Relaxed crystal structures

K4TeO5 (I4), relaxed in HSE06:
{"group": "I4", "cell": {"a": 8.123, "c": 5.605}, "sites": [["K", "8c", 0.1018, 0.295, 0], ["Te", "2a", 0, 0, 0.4626], ["O", "2a", 0, 0, 0.1326], ["O", "8c", 0.0688, 0.2203, 0.5251]]}

K4TeO5 (P42/mnm), relaxed in HSE06:
{"group": "P4_2/mnm", "cell": {"a": 8.907, "c": 9.192}, "sites": [["K", "4d", 0, 0.5, 0.25], ["K", "4f", 0.1625, 0.1625, 0], ["K", "8j", 0.3765, 0.3765, 0.2115], ["Te", "4g", 0.3003, 0.6997, 0], ["O", "4g", 0.1527, 0.8473, 0], ["O", "8i", 0.213, 0.5067, 0], ["O", "8j", 0.1816, 0.1816, 0.2927]]}
